Relaxed structures from a DFT study of the reaction H* + H* → H2(g) (recombinative desorption) at the two atoms of one dimer (Si-H and Ge-H) on H-covered Si(001)-2×1

They can include metastable forms and reference structures, such as a clean host or a free molecule. Learned potentials proposed many of the starting structures, and made any amorphous part.

A slab (GeH48Si111), relaxed in r2SCAN+rVV10 with the first 64 atoms held:
160
Lattice="15.3748 0 0 0 15.3748 0 0 0 25" pbc="T T F"
H 1.922 0.789 6
H 5.766 0.789 6
H 9.609 0.789 6
H 13.453 0.789 6
H 1.922 3.055 6
H 5.766 3.055 6
H 9.609 3.055 6
H 13.453 3.055 6
H 1.922 4.633 6
H 5.766 4.633 6
H 9.609 4.633 6
H 13.453 4.633 6
H 1.922 6.899 6
H 5.766 6.899 6
H 9.609 6.899 6
H 13.453 6.899 6
H 1.922 8.476 6
H 5.766 8.476 6
H 9.609 8.476 6
H 13.453 8.476 6
H 1.922 10.742 6
H 5.766 10.742 6
H 9.609 10.742 6
H 13.453 10.742 6
H 1.922 12.32 6
H 5.766 12.32 6
H 9.609 12.32 6
H 13.453 12.32 6
H 1.922 14.586 6
H 5.766 14.586 6
H 9.609 14.586 6
H 13.453 14.586 6
Si 1.922 1.922 6.968
Si 5.766 1.922 6.968
Si 9.609 1.922 6.968
Si 13.453 1.922 6.968
Si 1.922 5.766 6.968
Si 5.766 5.766 6.968
Si 9.609 5.766 6.968
Si 13.453 5.766 6.968
Si 1.922 9.609 6.968
Si 5.766 9.609 6.968
Si 9.609 9.609 6.968
Si 13.453 9.609 6.968
Si 1.922 13.453 6.968
Si 5.766 13.453 6.968
Si 9.609 13.453 6.968
Si 13.453 13.453 6.968
Si 0 1.922 8.327
Si 3.844 1.922 8.327
Si 7.687 1.922 8.327
Si 11.531 1.922 8.327
Si 0 5.766 8.327
Si 3.844 5.766 8.327
Si 7.687 5.766 8.327
Si 11.531 5.766 8.327
Si 0 9.609 8.327
Si 3.844 9.609 8.327
Si 7.687 9.609 8.327
Si 11.531 9.609 8.327
Si 0 13.453 8.327
Si 3.844 13.453 8.327
Si 7.687 13.453 8.327
Si 11.531 13.453 8.327
Si 3.877 0 9.684
Si 7.654 0 9.683
Si 11.564 0 9.684
Si 15.342 0 9.684
Si 3.876 3.843 9.683
Si 7.654 3.843 9.683
Si 11.563 3.844 9.685
Si 15.342 3.843 9.683
Si 3.877 7.687 9.684
Si 7.656 7.687 9.686
Si 11.564 7.687 9.685
Si 15.342 7.687 9.685
Si 3.876 11.531 9.683
Si 7.654 11.531 9.683
Si 11.563 11.531 9.684
Si 15.342 11.532 9.683
Si 1.922 0 10.958
Si 9.609 0 10.957
Si 1.922 3.844 10.958
Si 9.607 3.844 10.959
Si 1.922 7.687 10.958
Si 9.611 7.687 10.962
Si 1.922 11.531 10.958
Si 9.608 11.531 10.959
Si 5.765 0 11.126
Si 13.454 0 11.125
Si 5.765 3.843 11.124
Si 13.453 3.843 11.124
Si 5.767 7.687 11.127
Si 13.452 7.687 11.127
Si 5.765 11.532 11.124
Si 13.454 11.532 11.124
Si 1.922 1.922 12.273
Si 9.608 1.921 12.273
Si 1.922 5.765 12.273
Si 9.61 5.764 12.277
Si 1.922 9.609 12.273
Si 9.61 9.61 12.277
Si 1.922 13.453 12.274
Si 9.609 13.454 12.273
Si 5.765 1.922 12.527
Si 13.454 1.921 12.527
Si 5.766 5.763 12.526
Si 13.455 5.763 12.527
Si 5.765 9.611 12.526
Si 13.455 9.612 12.527
Si 5.765 13.453 12.527
Si 13.454 13.454 12.527
Si 0.109 1.922 13.767
Si 3.734 1.922 13.767
Si 7.796 1.921 13.767
Si 11.422 1.917 13.765
Si 11.425 5.744 13.764
Si 0.111 5.765 13.767
Si 3.735 5.765 13.767
Si 7.794 5.763 13.769
Si 0.111 9.61 13.767
Si 3.735 9.61 13.767
Si 7.794 9.612 13.769
Si 11.425 9.631 13.765
Si 0.11 13.453 13.767
Si 3.735 13.453 13.767
Si 7.796 13.453 13.766
Si 11.422 13.458 13.765
Si 0.718 0 14.987
Si 3.126 0 14.987
Si 8.404 0 14.986
Si 10.813 0 14.986
Si 0.718 3.843 14.987
Si 3.126 3.843 14.987
Si 8.406 3.841 14.988
Si 10.815 3.832 14.988
Si 0.719 7.687 14.986
Si 3.127 7.687 14.986
Si 8.371 7.687 14.994
Ge 10.818 7.687 15.023
Si 0.718 11.531 14.987
Si 3.127 11.531 14.987
Si 8.406 11.534 14.988
Si 10.815 11.543 14.988
H 0.182 0 16.38
H 3.662 0.001 16.38
H 7.869 -0.001 16.38
H 11.35 0 16.379
H 0.182 3.843 16.38
H 3.662 3.844 16.38
H 7.871 3.839 16.382
H 11.353 3.835 16.381
H 0.184 7.687 16.38
H 3.663 7.688 16.379
H 7.826 7.687 16.383
H 0.183 11.53 16.381
H 3.663 11.531 16.38
H 7.87 11.536 16.382
H 11.352 11.541 16.381
H 11.37 7.687 16.456
